Relaxed structures from a DFT study of Al on W's site at the ⟨100⟩ edge dislocation in W (Im-3m)

They can include metastable forms and reference structures, such as a clean host or a free molecule. Learned potentials proposed many of the starting structures, and made any amorphous part.

The defect in the dipole's cell (AlW587), relaxed in PBEsol with the first 380 atoms held:
588
Lattice="33.445 0 0 0.0809 31.2054 2.2307 0 0 8.9226" pbc="T T T"
W 2.45 0.112 2.232
W 15.821 0.064 2.232
W 5.795 0.27 2.232
W 12.425 0.322 2.232
W 9.115 0.389 2.233
W 24.232 1.835 2.231
W 20.968 1.888 2.232
W 27.504 1.912 2.231
W 30.802 2.045 2.232
W 17.658 2.068 2.232
W 0.664 2.185 2.232
W 3.999 2.333 2.232
W 14.274 2.309 2.232
W 7.396 2.539 2.232
W 10.779 2.627 2.232
W 22.636 4.068 2.231
W 25.859 4.076 2.231
W 19.402 4.161 2.232
W 29.096 4.163 2.231
W 16.137 4.323 2.232
W 32.348 4.284 2.231
W 2.171 4.414 2.232
W 12.809 4.541 2.233
W 5.481 4.56 2.232
W 8.957 4.834 2.232
W 21.084 6.326 2.231
W 24.266 6.288 2.231
W 27.449 6.329 2.231
W 17.896 6.437 2.232
W 30.641 6.422 2.231
W 0.392 6.541 2.232
W 14.69 6.59 2.232
W 3.595 6.667 2.232
W 11.393 6.681 2.233
W 6.807 6.814 2.232
W 22.718 8.534 2.231
W 25.854 8.534 2.232
W 19.59 8.608 2.232
W 28.993 8.598 2.231
W 16.487 8.743 2.232
W 32.126 8.707 2.232
W 1.792 8.837 2.232
W 13.454 8.913 2.232
W 4.85 8.987 2.232
W 7.802 9.185 2.233
W 10.563 9.183 2.232
W 21.205 10.814 2.231
W 24.3 10.77 2.231
W 27.401 10.803 2.231
W 18.135 10.932 2.232
W 30.495 10.9 2.231
W 0.12 11.032 2.232
W 15.109 11.109 2.232
W 3.159 11.185 2.232
W 12.132 11.34 2.232
W 6.156 11.366 2.233
W 9.147 11.52 2.232
W 31.969 13.237 2.232
W 1.557 13.392 2.232
W 13.679 13.516 2.232
W 4.576 13.559 2.232
W 7.603 13.698 2.233
W 10.657 13.694 2.232
W 33.437 15.603 2.232
W 3.022 15.76 2.233
W 6.063 15.893 2.233
W 9.124 15.944 2.233
W 12.184 15.875 2.233
W 1.46 17.969 2.232
W 4.512 18.101 2.233
W 7.584 18.179 2.233
W 10.661 18.172 2.233
W 2.935 20.306 2.233
W 6.028 20.403 2.233
W 9.13 20.437 2.233
W 1.303 22.499 2.233
W 4.436 22.608 2.233
W 7.576 22.673 2.232
W 10.712 22.672 2.233
W 2.789 24.784 2.233
W 5.981 24.877 2.233
W 9.164 24.918 2.233
W 1.082 26.922 2.233
W 4.334 27.044 2.233
W 7.571 27.131 2.233
W 10.794 27.138 2.233
W 32.765 29.021 2.232
W 2.628 29.161 2.232
W 5.926 29.295 2.233
W 12.462 29.318 2.232
W 9.198 29.371 2.233
W 30.98 31.095 2.232
W 0.782 0.036 4.463
W 4.119 0.189 4.463
W 14.101 0.205 4.463
W 7.46 0.346 4.463
W 10.766 0.388 4.463
W 22.601 1.844 4.462
W 25.863 1.861 4.462
W 19.317 1.969 4.462
W 29.15 1.976 4.462
W 32.454 2.115 4.462
W 15.971 2.182 4.463
W 2.324 2.257 4.463
W 5.684 2.424 4.463
W 12.457 2.529 4.462
W 9.075 2.605 4.463
W 21.022 4.102 4.462
W 24.245 4.059 4.462
W 27.475 4.113 4.462
W 17.77 4.238 4.462
W 30.719 4.221 4.462
W 0.532 4.348 4.462
W 14.488 4.428 4.463
W 3.808 4.481 4.462
W 7.179 4.674 4.463
W 10.594 4.912 4.462
W 22.674 6.297 4.462
W 25.855 6.3 4.462
W 19.489 6.374 4.462
W 29.042 6.37 4.462
W 16.29 6.512 4.463
W 32.237 6.48 4.462
W 1.988 6.603 4.462
W 5.187 6.731 4.463
W 13.061 6.655 4.463
W 8.479 6.904 4.462
W 24.284 8.525 4.462
W 21.151 8.563 4.462
W 27.423 8.559 4.462
W 30.56 8.65 4.462
W 18.032 8.67 4.462
W 0.24 8.77 4.463
W 14.951 8.826 4.463
W 3.329 8.908 4.463
W 11.968 9.009 4.462
W 6.335 9.067 4.464
W 9.197 9.36 4.463
W 22.75 10.782 4.462
W 25.85 10.777 4.462
W 28.95 10.845 4.462
W 19.666 10.865 4.462
W 16.614 11.014 4.463
W 32.033 10.962 4.462
W 1.644 11.107 4.463
W 13.614 11.212 4.463
W 4.661 11.273 4.463
W 7.637 11.475 4.463
W 10.658 11.481 4.463
W 30.446 13.166 4.462
W 0.043 13.313 4.463
W 15.179 13.408 4.463
W 3.068 13.475 4.463
W 6.085 13.639 4.463
W 12.176 13.619 4.463
W 9.13 13.722 4.463
W 31.923 15.524 4.463
W 1.507 15.683 4.463
W 4.54 15.831 4.463
W 13.7 15.797 4.463
W 7.59 15.933 4.464
W 10.656 15.926 4.463
W 33.387 17.894 4.463
W 2.984 18.04 4.463
W 12.194 18.133 4.463
W 6.046 18.15 4.464
W 9.123 18.187 4.464
W 1.396 20.244 4.463
W 4.48 20.361 4.463
W 7.579 20.429 4.463
W 10.68 20.424 4.464
W 2.869 22.557 4.463
W 6.007 22.647 4.463
W 9.146 22.681 4.463
W 1.193 24.726 4.463
W 4.387 24.836 4.464
W 7.574 24.906 4.463
W 10.756 24.91 4.463
W 32.898 26.858 4.463
W 2.711 26.986 4.463
W 5.955 27.093 4.463
W 9.185 27.148 4.463
W 12.408 27.104 4.463
W 0.975 29.091 4.463
W 4.28 29.231 4.463
W 14.113 29.237 4.463
W 7.566 29.345 4.463
W 10.829 29.363 4.463
W 29.31 31.017 4.463
W 32.647 31.17 4.463
W 2.45 0.112 6.693
W 15.821 0.064 6.694
W 5.795 0.27 6.694
W 12.425 0.322 6.694
W 9.115 0.389 6.694
W 24.232 1.835 6.693
W 20.968 1.888 6.693
W 27.504 1.912 6.693
W 30.802 2.045 6.693
W 17.658 2.068 6.693
W 0.664 2.185 6.693
W 3.999 2.333 6.693
W 14.274 2.309 6.694
W 7.396 2.539 6.694
W 10.779 2.627 6.694
W 22.636 4.068 6.693
W 25.859 4.076 6.693
W 19.402 4.161 6.693
W 29.096 4.163 6.693
W 16.137 4.323 6.693
W 32.348 4.284 6.693
W 2.171 4.414 6.693
W 12.809 4.541 6.694
W 5.481 4.56 6.694
W 8.957 4.834 6.694
W 21.084 6.326 6.693
W 24.266 6.288 6.693
W 27.449 6.329 6.693
W 17.896 6.437 6.693
W 30.641 6.422 6.693
W 0.392 6.541 6.693
W 14.69 6.59 6.693
W 3.595 6.667 6.693
W 11.393 6.681 6.694
W 6.807 6.814 6.693
W 22.718 8.534 6.693
W 25.854 8.534 6.693
W 19.59 8.608 6.693
W 28.993 8.598 6.693
W 16.487 8.743 6.693
W 32.126 8.707 6.693
W 1.792 8.837 6.693
W 13.454 8.913 6.693
W 4.85 8.987 6.694
W 7.802 9.185 6.694
W 10.563 9.183 6.694
W 21.205 10.814 6.693
W 24.3 10.77 6.692
W 27.401 10.803 6.693
W 18.135 10.932 6.693
W 30.495 10.9 6.693
W 0.12 11.032 6.693
W 15.109 11.109 6.693
W 3.159 11.185 6.693
W 12.132 11.34 6.693
W 6.156 11.366 6.694
W 9.147 11.52 6.694
W 31.969 13.237 6.693
W 1.557 13.392 6.693
W 13.679 13.516 6.694
W 4.576 13.559 6.694
W 7.603 13.698 6.694
W 10.657 13.694 6.694
W 33.437 15.603 6.694
W 3.022 15.76 6.694
W 6.063 15.893 6.694
W 9.124 15.944 6.694
W 12.184 15.875 6.694
W 1.46 17.969 6.694
W 4.512 18.101 6.694
W 7.584 18.179 6.694
W 10.661 18.172 6.694
W 2.935 20.306 6.694
W 6.028 20.403 6.694
W 9.13 20.437 6.694
W 1.303 22.499 6.694
W 4.436 22.608 6.694
W 7.576 22.673 6.694
W 10.712 22.672 6.694
W 2.789 24.784 6.694
W 5.981 24.877 6.694
W 9.164 24.918 6.694
W 1.082 26.922 6.694
W 4.334 27.044 6.694
W 7.571 27.131 6.694
W 10.794 27.138 6.694
W 32.765 29.021 6.693
W 2.628 29.161 6.694
W 5.926 29.295 6.694
W 12.462 29.318 6.694
W 9.198 29.371 6.694
W 30.98 31.095 6.693
W 0.782 0.036 8.924
W 4.119 0.189 8.924
W 14.101 0.205 8.925
W 7.46 0.346 8.925
W 10.766 0.388 8.925
W 22.601 1.844 8.924
W 25.863 1.861 8.924
W 19.317 1.969 8.924
W 29.15 1.976 8.924
W 32.454 2.115 8.924
W 15.971 2.182 8.924
W 2.324 2.257 8.924
W 5.684 2.424 8.925
W 12.457 2.529 8.924
W 9.075 2.605 8.925
W 21.022 4.102 8.924
W 24.245 4.059 8.924
W 27.475 4.113 8.924
W 17.77 4.238 8.924
W 30.719 4.221 8.924
W 0.532 4.348 8.924
W 14.488 4.428 8.925
W 3.808 4.481 8.924
W 7.179 4.674 8.924
W 10.594 4.912 8.924
W 22.674 6.297 8.924
W 25.855 6.3 8.924
W 19.489 6.374 8.924
W 29.042 6.37 8.923
W 16.29 6.512 8.924
W 32.237 6.48 8.924
W 1.988 6.603 8.924
W 5.187 6.731 8.925
W 13.061 6.655 8.925
W 8.479 6.904 8.924
W 24.284 8.525 8.924
W 21.151 8.563 8.924
W 27.423 8.559 8.924
W 30.56 8.65 8.924
W 18.032 8.67 8.924
W 0.24 8.77 8.924
W 14.951 8.826 8.924
W 3.329 8.908 8.924
W 11.968 9.009 8.924
W 6.335 9.067 8.925
W 9.196 9.36 8.925
W 22.75 10.782 8.924
W 25.85 10.777 8.924
W 28.95 10.845 8.924
W 19.666 10.865 8.924
W 16.614 11.014 8.925
W 32.033 10.962 8.924
W 1.644 11.107 8.925
W 13.614 11.212 8.924
W 4.661 11.273 8.925
W 7.637 11.475 8.925
W 10.658 11.481 8.925
W 30.446 13.166 8.924
W 0.043 13.313 8.925
W 15.179 13.408 8.924
W 3.068 13.475 8.924
W 6.085 13.639 8.925
W 12.176 13.619 8.925
W 9.13 13.722 8.925
W 31.923 15.524 8.924
W 1.507 15.683 8.924
W 4.54 15.831 8.924
W 13.7 15.797 8.924
W 7.59 15.933 8.924
W 10.656 15.926 8.924
W 33.387 17.894 8.923
W 2.984 18.04 8.924
W 12.194 18.133 8.924
W 6.046 18.15 8.924
W 9.123 18.187 8.924
W 1.396 20.244 8.924
W 4.48 20.361 8.924
W 7.579 20.429 8.924
W 10.68 20.424 8.924
W 2.869 22.557 8.924
W 6.007 22.647 8.924
W 9.146 22.681 8.924
W 1.193 24.726 8.924
W 4.387 24.836 8.924
W 7.574 24.906 8.924
W 10.756 24.91 8.924
W 32.898 26.858 8.924
W 2.711 26.986 8.924
W 5.955 27.093 8.924
W 9.185 27.148 8.924
W 12.408 27.104 8.924
W 0.975 29.091 8.924
W 4.28 29.231 8.924
W 14.113 29.237 8.924
W 7.566 29.345 8.924
W 10.829 29.363 8.924
W 29.31 31.017 8.923
W 32.647 31.17 8.924
W 22.771 13.033 2.231
W 25.848 13.029 2.231
W 19.71 13.131 2.232
W 28.917 13.108 2.231
W 16.682 13.304 2.232
W 21.245 15.324 2.231
W 24.309 15.261 2.231
W 27.367 15.319 2.231
W 18.216 15.496 2.232
W 30.407 15.451 2.232
W 15.207 15.701 2.232
W 22.773 17.495 2.231
W 25.821 17.521 2.231
W 19.749 17.678 2.231
W 28.844 17.658 2.231
W 31.868 17.818 2.232
W 16.749 17.901 2.232
W 13.721 18.074 2.232
W 24.265 19.69 2.231
W 21.29 19.825 2.232
W 27.25 19.867 2.231
W 30.257 20.028 2.232
W 18.322 20.096 2.232
W 33.305 20.175 2.232
W 15.297 20.277 2.232
W 12.226 20.394 2.232
Al 22.827 21.978 2.231
W 25.53 22.053 2.23
W 28.543 22.227 2.232
W 20.054 22.281 2.232
W 31.626 22.37 2.232
W 16.969 22.462 2.231
W 13.847 22.599 2.232
W 26.615 24.4 2.232
W 22.084 24.525 2.231
W 29.83 24.539 2.232
W 18.757 24.607 2.232
W 33.036 24.664 2.232
W 15.544 24.768 2.232
W 12.349 24.881 2.232
W 24.493 26.374 2.231
W 20.661 26.632 2.232
W 27.954 26.648 2.232
W 31.258 26.791 2.232
W 17.312 26.877 2.232
W 14.034 27.043 2.232
W 22.654 28.583 2.232
W 26.038 28.675 2.232
W 19.164 28.891 2.232
W 29.434 28.875 2.232
W 15.776 29.136 2.232
W 24.316 30.819 2.231
W 21.006 30.884 2.232
W 27.636 30.938 2.232
W 17.613 31.138 2.232
W 24.174 21.894 4.45
W 24.309 13.019 4.462
W 21.237 13.071 4.462
W 27.385 13.059 4.462
W 18.192 13.208 4.463
W 22.775 15.276 4.463
W 25.841 15.279 4.46
W 19.727 15.403 4.46
W 28.889 15.381 4.462
W 16.713 15.602 4.463
W 24.299 17.485 4.464
W 21.253 17.574 4.465
W 27.336 17.583 4.459
W 30.356 17.738 4.462
W 18.251 17.795 4.461
W 15.239 17.996 4.462
W 22.767 19.714 4.451
W 25.77 19.758 4.464
W 28.754 19.944 4.46
W 19.811 19.981 4.465
W 31.779 20.102 4.462
W 16.816 20.194 4.459
W 13.764 20.343 4.463
W 21.465 22.155 4.478
W 27.058 22.152 4.456
W 30.087 22.3 4.461
W 18.489 22.376 4.457
W 33.185 22.436 4.463
W 15.404 22.538 4.461
W 12.281 22.645 4.462
W 24.971 24.328 4.472
W 20.392 24.532 4.464
W 28.239 24.476 4.461
W 31.439 24.602 4.464
W 17.152 24.691 4.46
W 13.945 24.833 4.462
W 22.836 26.301 4.46
W 26.266 26.546 4.463
W 29.623 26.725 4.462
W 18.963 26.766 4.462
W 15.669 26.966 4.462
W 24.357 28.603 4.461
W 20.973 28.673 4.458
W 27.752 28.787 4.462
W 17.468 29.02 4.463
W 31.107 28.95 4.462
W 22.663 30.82 4.462
W 25.971 30.864 4.463
W 19.329 31.001 4.463
W 22.771 13.032 6.693
W 25.848 13.03 6.693
W 19.71 13.132 6.693
W 28.918 13.107 6.693
W 16.682 13.303 6.693
W 21.247 15.326 6.692
W 24.307 15.263 6.693
W 27.366 15.322 6.692
W 18.218 15.499 6.693
W 30.406 15.451 6.693
W 15.209 15.702 6.693
W 22.772 17.515 6.693
W 25.823 17.519 6.692
W 19.746 17.68 6.693
W 28.846 17.658 6.693
W 31.868 17.817 6.693
W 16.745 17.902 6.693
W 13.72 18.073 6.693
W 24.276 19.692 6.693
W 21.288 19.838 6.693
W 27.258 19.855 6.692
W 30.26 20.026 6.693
W 18.32 20.095 6.693
W 33.306 20.175 6.694
W 15.296 20.276 6.693
W 12.225 20.394 6.693
W 22.844 21.966 6.692
W 25.605 22.033 6.692
W 28.564 22.223 6.693
W 19.967 22.286 6.693
W 31.63 22.369 6.693
W 16.947 22.462 6.693
W 13.844 22.6 6.694
W 26.621 24.396 6.693
W 22.054 24.496 6.692
W 29.831 24.538 6.694
W 18.754 24.611 6.693
W 33.036 24.665 6.694
W 15.542 24.769 6.693
W 12.349 24.881 6.694
W 24.464 26.38 6.693
W 20.652 26.648 6.693
W 27.955 26.65 6.693
W 31.259 26.792 6.694
W 17.304 26.88 6.693
W 14.032 27.045 6.693
W 22.651 28.585 6.693
W 26.035 28.671 6.693
W 19.169 28.889 6.693
W 29.434 28.875 6.693
W 15.777 29.136 6.694
W 24.315 30.819 6.693
W 21.006 30.883 6.693
W 27.636 30.938 6.693
W 17.612 31.139 6.693
W 24.309 13.019 8.923
W 21.237 13.071 8.924
W 27.384 13.06 8.923
W 18.192 13.209 8.923
W 22.775 15.276 8.922
W 25.841 15.279 8.925
W 19.728 15.403 8.925
W 28.889 15.381 8.923
W 16.713 15.602 8.923
W 24.299 17.485 8.921
W 21.253 17.574 8.92
W 27.336 17.582 8.925
W 30.356 17.738 8.924
W 18.251 17.795 8.925
W 15.238 17.996 8.925
W 22.767 19.715 8.935
W 25.771 19.758 8.921
W 28.754 19.944 8.926
W 19.811 19.98 8.921
W 31.779 20.102 8.924
W 16.816 20.193 8.926
W 13.765 20.343 8.924
W 24.174 21.896 8.935
W 21.465 22.154 8.908
W 27.058 22.152 8.929
W 30.087 22.3 8.925
W 18.489 22.377 8.929
W 33.186 22.436 8.925
W 15.405 22.538 8.926
W 12.281 22.645 8.924
W 24.972 24.328 8.915
W 20.393 24.532 8.922
W 28.238 24.476 8.924
W 31.439 24.602 8.924
W 17.152 24.692 8.926
W 13.946 24.834 8.924
W 22.836 26.301 8.928
W 26.267 26.546 8.923
W 29.623 26.725 8.924
W 18.963 26.766 8.924
W 15.669 26.966 8.924
W 24.357 28.602 8.924
W 20.972 28.673 8.929
W 27.752 28.788 8.924
W 17.468 29.02 8.923
W 31.107 28.95 8.924
W 22.663 30.82 8.923
W 25.971 30.864 8.923
W 19.329 31.001 8.923
